Relaxed crystal structures

Zn2SiTe4 (I-42m), relaxed in r2SCAN:
{"group": "I-42m", "cell": {"a": 6.151, "c": 11.288}, "sites": [["Zn", "4d", 0, 0.5, 0.25], ["Si", "2a", 0, 0, 0], ["Te", "8i", 0.2503, 0.2503, 0.3849]]}

Cu8SiS6 (Pmn21), relaxed in r2SCAN:
{"group": "Pmn2_1", "cell": {"a": 6.986, "b": 6.867, "c": 9.635}, "sites": [["Cu", "2a", 0, 0.1024, 0], ["Cu", "2a", 0, 0.2361, 0.4496], ["Cu", "4b", 0.2069, 0.0246, 0.2261], ["Cu", "4b", 0.2084, 0.614, 0.8234], ["Cu", "4b", 0.2099, 0.6523, 0.1215], ["Si", "2a", 0, 0.7513, 0.4783], ["S", "2a", 0, 0.2813, 0.2159], ["S", "2a", 0, 0.5067, 0.6147], ["S", "2a", 0, 0.7691, 0.9703], ["S", "2a", 0, 0.9954, 0.6099], ["S", "4b", 0.2463, 0.2541, 0.8596]]}

Cu4TeS3 (Pmn21), relaxed in r2SCAN:
{"group": "Pmn2_1", "cell": {"a": 7.416, "b": 6.344, "c": 6.414}, "sites": [["Cu", "2a", 0, 0.1634, 0], ["Cu", "2a", 0, 0.7925, 0.459], ["Cu", "4b", 0.2234, 0.6483, 0.9584], ["Te", "2a", 0, 0.1621, 0.6078], ["S", "2a", 0, 0.8269, 0.1129], ["S", "4b", 0.2495, 0.3307, 0.1105]]}

Cu2ZnSiTeS3 (Pmn21), relaxed in r2SCAN:
{"group": "Pmn2_1", "cell": {"a": 7.527, "b": 6.559, "c": 6.418}, "sites": [["Si", "2a", 0, 0.1638, 0], ["Zn", "2a", 0, 0.8216, 0.4659], ["Cu", "4b", 0.221, 0.6567, 0.9499], ["Te", "2a", 0, 0.1875, 0.6127], ["S", "2a", 0, 0.8499, 0.0983], ["S", "4b", 0.2336, 0.3357, 0.0978]]}
